Relaxed point defects in VAl2Li2O5 (P-1)

Each is one defect in a periodic cell, named by the atoms that it adds and removes. Nearby atoms may have rearranged, and its site needn't be the most stable one. Unless it was free, the lattice is the bulk crystal's, which may come from another functional.

One V vacancy (Al24Li24O60V11, net moment 1 μB), relaxed in r2SCAN:
119
Lattice="-7.4269 -3.58 6.2091 -4.237 7.3956 6.2067 -17.4685 12.8859 6.2052" pbc="T T T"
Li -4.152 1.266 2.576
O -3.292 -0.561 2.971
O -6.648 4.933 2.985
Al -5.836 3.319 3.69
O -4.965 1.773 4.348
O -9.148 4.22 4.259
O -4.215 4.215 4.26
O -8.308 7.251 4.319
Al -8.295 2.602 4.947
Li -7.507 5.396 4.9
Al -11.644 8.093 4.925
O -6.686 3.601 5.377
O -7.583 1.062 5.676
O -10.966 6.476 5.676
O -6.014 6.455 5.69
V -10.768 1.906 6.207
V -9.983 4.656 6.205
V -5.034 4.652 6.207
V -14.117 7.409 6.214
V -9.183 7.385 6.199
V -4.235 7.38 6.199
V -13.317 10.138 6.208
O -9.008 2.841 6.739
O -12.335 8.318 6.737
O -7.409 8.304 6.717
O -9.894 0.212 7.024
O -8.314 5.703 7.038
O -16.614 11.193 7.036
O -11.656 11.2 7.042
O -13.259 5.724 7.051
Li -8.92 -1.547 7.333
Al -8.27 1.164 7.445
Li -12.449 3.923 7.546
Li -7.533 3.896 7.549
Al -11.656 6.701 7.489
Al -6.724 6.709 7.476
Li -15.793 9.397 7.513
Al -15.005 12.191 7.466
Li -10.856 9.369 7.553
O -11.649 2.03 8.079
O -10.812 5.083 8.133
O -14.992 7.543 8.094
O -10.052 7.531 8.071
O -18.336 13.02 8.065
O -15.738 5.099 8.157
O -14.152 10.574 8.154
O -9.205 10.57 8.154
Li -16.697 14.26 8.588
Al -10.752 0.482 8.716
Li -14.961 3.205 8.742
Al -14.107 5.981 8.736
Al -9.178 5.975 8.731
Al -17.464 11.474 8.723
Al -12.517 11.468 8.721
Li -9.975 3.195 8.752
Li -18.301 8.677 8.777
Li -13.327 8.675 8.791
O -9.152 1.361 9.192
O -17.427 6.845 9.21
O -12.481 6.838 9.217
O -15.83 12.313 9.194
O -13.3 4.368 9.412
O -16.653 9.861 9.428
O -11.708 9.876 9.426
O -20.009 15.355 9.442
Li -12.426 2.536 9.845
Li -19.148 13.528 9.837
Li -14.21 13.514 9.829
Al -16.62 5.233 9.886
Li -15.766 8.008 9.88
Al -19.976 10.732 9.906
Al -15.02 10.721 9.899
Al -18.36 16.214 9.889
Al -11.652 5.262 9.97
Li -10.84 7.929 10.032
O -10.013 6.103 10.398
O -10.793 3.667 10.54
O -19.915 6.131 10.489
O -14.99 6.114 10.465
O -19.078 9.183 10.544
O -14.142 9.179 10.536
O -18.333 11.619 10.466
O -17.486 14.658 10.549
Al -14.124 4.494 11.132
Li -18.278 7.291 11.076
Al -17.471 9.999 11.148
Li -16.682 12.821 11.067
Al -20.813 15.48 11.144
Li -20.004 18.294 11.071
Li -13.183 7.251 11.208
Al -22.457 10.049 11.177
Li -21.807 12.76 11.289
O -12.569 5.415 11.597
O -17.469 5.489 11.572
O -20.833 11.002 11.599
O -15.881 10.989 11.578
O -19.224 16.487 11.582
O -21.72 8.373 11.883
O -16.792 8.378 11.894
O -20.128 13.885 11.903
V -15.803 6.549 12.412
V -19.959 9.308 12.416
V -19.161 12.061 12.417
V -23.302 14.809 12.421
O -23.144 10.152 12.947
O -18.172 10.231 12.935
O -21.523 15.734 12.93
O -22.395 13.194 13.232
Li -21.781 11.359 13.62
Al -17.494 8.61 13.681
Al -20.841 14.115 13.697
O -20.823 9.43 14.293
O -24.171 14.942 14.289
O -24.952 12.506 14.431
O -23.323 17.975 14.36
Al -23.313 13.347 14.859
O -22.483 11.771 15.612
O -25.812 17.248 15.637
Li -24.989 15.414 16.077
